Relaxed crystal structures

KNaPrTaO5 (P4/nmm), relaxed in r2SCAN+rVV10:
{"group": "P4/nmm", "origin": 2, "cell": {"a": 5.751, "c": 8.203}, "sites": [["K", "2a", 0.75, 0.25, 0], ["Na", "2c", 0.25, 0.25, 0.2417], ["Pr", "2b", 0.75, 0.25, 0.5], ["Ta", "2c", 0.25, 0.25, 0.7457], ["O", "2c", 0.25, 0.25, 0.9695], ["O", "8j", 0.0202, 0.0202, 0.6754]]}

KNaLaNbO5 (P4/nmm), relaxed in r2SCAN+rVV10:
{"group": "P4/nmm", "origin": 2, "cell": {"a": 5.776, "c": 8.216}, "sites": [["K", "2a", 0.75, 0.25, 0], ["Na", "2c", 0.25, 0.25, 0.2424], ["La", "2b", 0.75, 0.25, 0.5], ["Nb", "2c", 0.25, 0.25, 0.748], ["O", "2c", 0.25, 0.25, 0.9709], ["O", "8j", 0.021, 0.021, 0.677]]}

KB3O5 (P212121), relaxed in r2SCAN+rVV10:
{"group": "P2_12_12_1", "cell": {"a": 5.672, "b": 8.009, "c": 8.898}, "sites": [["K", "4a", 0.5927, 0.7374, 0.897], ["B", "4a", 0.8039, 0.1334, 0.861], ["B", "4a", -0.0643, 0.3656, 1.022], ["B", "4a", 0.9408, 0.4062, 0.761], ["O", "4a", 0.8455, 0.2103, 1.0094], ["O", "4a", 0.8577, 0.2485, 0.7372], ["O", "4a", -0.0755, 0.4785, 0.9025], ["O", "4a", 0.0522, 0.4187, 0.1487], ["O", "4a", 1.0456, 0.484, 0.6437]]}

K3Sc3Ti2O10 (Cmcm), relaxed in r2SCAN+rVV10:
{"group": "Cmcm", "cell": {"a": 15.316, "b": 5.337, "c": 12.606}, "sites": [["K", "4c", 0, 0.9464, 0.25], ["K", "8g", 0.1837, 0.3557, 0.25], ["Sc", "4a", 0, 0, 0], ["Sc", "8e", 0.1995, 0, 0], ["Ti", "8e", 0.4007, 0, 0], ["O", "8f", 0, 0.6535, 0.0797], ["O", "16h", 0.1938, 0.6575, 0.0834], ["O", "16h", 0.4002, 0.6838, 0.0824]]}

K3Sc3Zr2O10 (Cmcm), relaxed in r2SCAN+rVV10:
{"group": "Cmcm", "cell": {"a": 15.906, "b": 5.519, "c": 12.591}, "sites": [["K", "4c", 0, 0.9617, 0.25], ["K", "8g", 0.1911, 0.3391, 0.25], ["Sc", "4a", 0, 0, 0], ["Sc", "8e", 0.1991, 0, 0], ["Zr", "8e", 0.3986, 0, 0], ["O", "8f", 0, 0.6666, 0.0818], ["O", "16h", 0.2002, 0.6635, 0.0846], ["O", "16h", 0.4, 0.6691, 0.0837]]}

K3Sc3Zr2O10 (Cm), relaxed in r2SCAN+rVV10:
{"group": "Cm", "cell": {"a": 5.52, "b": 15.893, "c": 6.525, "beta": 104.87}, "sites": [["K", "2a", 0.21, 0, 0.505], ["K", "4b", 0.8261, 0.1853, 0.5151], ["Sc", "2a", 0.0064, 0, -0.0072], ["Sc", "4b", 0.0203, 0.1994, 0.0253], ["Zr", "4b", 0.0134, 0.398, 0.0098], ["O", "2a", 0.3916, 0, 0.1677], ["O", "4b", 0.4063, 0.1993, 0.1889], ["O", "4b", 0.3947, 0.402, 0.176], ["O", "2a", 0.6206, 0, 0.8394], ["O", "4b", 0.6334, 0.2016, 0.852], ["O", "4b", 0.6324, 0.3982, 0.8422]]}

K3Sc4NbO10 (P1), relaxed in r2SCAN+rVV10:
{"group": "P1", "cell": {"a": 5.439, "b": 8.307, "c": 6.522, "alpha": 95.91, "beta": 104.87, "gamma": 70.72}, "sites": [["K", "1a", 0.197, 0, 0.495], ["K", "1a", 0.6186, 0.3611, 0.5012], ["K", "1a", 0.9873, 0.6301, 0.5009], ["Sc", "1a", -0.0126, 0.0013, 0.9813], ["Sc", "1a", 0.8047, 0.3919, 0.0112], ["Nb", "1a", 0.596, 0.7979, -0.0029], ["Sc", "1a", 0.3935, 0.2027, -0.0026], ["Sc", "1a", 0.2047, 0.5932, 0.0113], ["O", "1a", 0.3865, 0.9867, 0.1554], ["O", "1a", 0.1856, 0.4019, 0.1759], ["O", "1a", 0.9592, 0.8028, 0.1631], ["O", "1a", 0.7844, 0.1936, 0.1635], ["O", "1a", 0.5855, 0.6127, 0.1734], ["O", "1a", 0.6077, 0.9803, 0.8279], ["O", "1a", 0.4131, 0.3998, 0.8396], ["O", "1a", 0.2331, 0.7912, 0.8299], ["O", "1a", 0.0112, 0.1966, 0.8293], ["O", "1a", 0.8042, 0.6031, 0.8381]]}

K2NaSc3Zr2O10 (Cm), relaxed in r2SCAN+rVV10:
{"group": "Cm", "cell": {"a": 5.514, "b": 15.882, "c": 6.356, "beta": 104.95}, "sites": [["Na", "2a", 0.215, 0, 0.55], ["K", "4b", 0.7977, 0.1856, 0.5591], ["Sc", "2a", -0.0297, 0, 0.0356], ["Sc", "4b", -0.0149, 0.1992, 0.0708], ["Zr", "4b", -0.0231, 0.3982, 0.0538], ["O", "2a", 0.354, 0, 0.2218], ["O", "4b", 0.3704, 0.1994, 0.2372], ["O", "4b", 0.3603, 0.403, 0.2226], ["O", "2a", 0.5769, 0, 0.8746], ["O", "4b", 0.5977, 0.2016, 0.8947], ["O", "4b", 0.5984, 0.3989, 0.881]]}

K9Mg8Sb7O30 (Cm), relaxed in r2SCAN+rVV10:
{"group": "Cm", "cell": {"a": 5.336, "b": 46.035, "c": 6.503, "beta": 104.54}, "sites": [["K", "2a", 0.2, 0, 0.505], ["K", "4b", 0.1573, 0.3258, 0.4786], ["K", "4b", 0.7227, 0.0647, 0.4789], ["K", "4b", 0.786, 0.269, 0.5019], ["K", "4b", 0.6945, 0.3738, 0.5007], ["Sb", "2a", -0.0419, 0, -0.0168], ["Sb", "4b", -0.0334, 0.0669, 0.0004], ["Sb", "4b", -0.0401, 0.1341, -0.0204], ["Sb", "4b", -0.0387, 0.2023, -0.0053], ["Mg", "4b", -0.0341, 0.2669, 0.0061], ["Mg", "4b", -0.0442, 0.3327, -0.0224], ["Mg", "4b", -0.0352, 0.3997, -0.0081], ["Mg", "4b", -0.0381, 0.4666, -0.0085], ["O", "2a", 0.319, 0, 0.1393], ["O", "4b", 0.3268, 0.0667, 0.1519], ["O", "4b", 0.3231, 0.1334, 0.1392], ["O", "4b", 0.3245, 0.1988, 0.1553], ["O", "4b", 0.3557, 0.2688, 0.1782], ["O", "4b", 0.3618, 0.3343, 0.1554], ["O", "4b", 0.3659, 0.3994, 0.1649], ["O", "4b", 0.3682, 0.4671, 0.1677], ["O", "2a", 0.5978, 0, 0.833], ["O", "4b", 0.6054, 0.0666, 0.8442], ["O", "4b", 0.5985, 0.133, 0.8208], ["O", "4b", 0.5992, 0.2001, 0.829], ["O", "4b", 0.5708, 0.2674, 0.8273], ["O", "4b", 0.5605, 0.3337, 0.8093], ["O", "4b", 0.5582, 0.4008, 0.8166], ["O", "4b", 0.557, 0.4662, 0.8161]]}

K3LiTi4O10 (Cm), relaxed in r2SCAN+rVV10:
{"group": "Cm", "cell": {"a": 5.137, "b": 14.818, "c": 6.47, "beta": 104.28}, "sites": [["K", "2a", 0.2, 0, 0.49], ["K", "4b", 0.804, 0.1791, 0.5118], ["Li", "2a", 0.0133, 0, 0.9893], ["Ti", "4b", 0.0258, 0.193, 0.0245], ["Ti", "4b", 0.0182, 0.4045, 0.0033], ["O", "2a", 0.4403, 0, 0.1753], ["O", "4b", 0.4009, 0.2, 0.1824], ["O", "4b", 0.3981, 0.3944, 0.1765], ["O", "2a", 0.6054, 0, 0.8359], ["O", "4b", 0.6436, 0.2, 0.8563], ["O", "4b", 0.6486, 0.3908, 0.8468]]}

K3LiTi4O10 (Cmcm), relaxed in r2SCAN+rVV10:
{"group": "Cmcm", "cell": {"a": 14.844, "b": 5.138, "c": 12.397}, "sites": [["K", "4c", 0, 0.9695, 0.25], ["K", "8g", 0.1867, 0.3693, 0.25], ["Li", "4a", 0, 0, 0], ["Ti", "8e", 0.1924, 0, 0], ["Ti", "8e", 0.4051, 0, 0], ["O", "8f", 0, 0.6354, 0.0855], ["O", "16h", 0.1997, 0.6736, 0.0825], ["O", "16h", 0.3932, 0.6758, 0.0829]]}

K3Sc3Zr2O10 (Ama2), relaxed in r2SCAN+rVV10:
{"group": "Ama2", "cell": {"a": 12.617, "b": 5.52, "c": 15.914}, "sites": [["K", "4b", 0.25, 0.9574, 0.998], ["K", "4b", 0.25, 0.3597, 0.1826], ["K", "4b", 0.25, 0.3441, 0.8099], ["Sc", "4a", 0, 0, -0.0023], ["Zr", "4a", 0, 0, 0.1958], ["Zr", "4a", 0, 0, 0.4015], ["Sc", "4a", 0, 0, 0.598], ["Sc", "4a", 0, 0, 0.7988], ["O", "8c", 0.0813, 0.6676, -0.0021], ["O", "8c", 0.0837, 0.669, 0.1997], ["O", "8c", 0.0834, 0.6691, 0.398], ["O", "8c", 0.0841, 0.6652, 0.599], ["O", "8c", 0.0851, 0.6626, 0.7974]]}

K3Sc3Zr2O10 (C2/m), relaxed in r2SCAN+rVV10:
{"group": "C2/m", "cell": {"a": 5.519, "b": 16.006, "c": 6.532, "beta": 107.38}, "sites": [["K", "2d", 0.5, 0, 0.5], ["K", "4h", 0.5, 0.2013, 0.5], ["Sc", "2a", 0, 0, 0], ["Sc", "4g", 0, 0.199, 0], ["Zr", "4g", 0, 0.3984, 0], ["O", "4i", 0.7192, 0, 0.1652], ["O", "8j", 0.7226, 0.201, 0.1706], ["O", "8j", 0.7312, 0.3998, 0.1682]]}
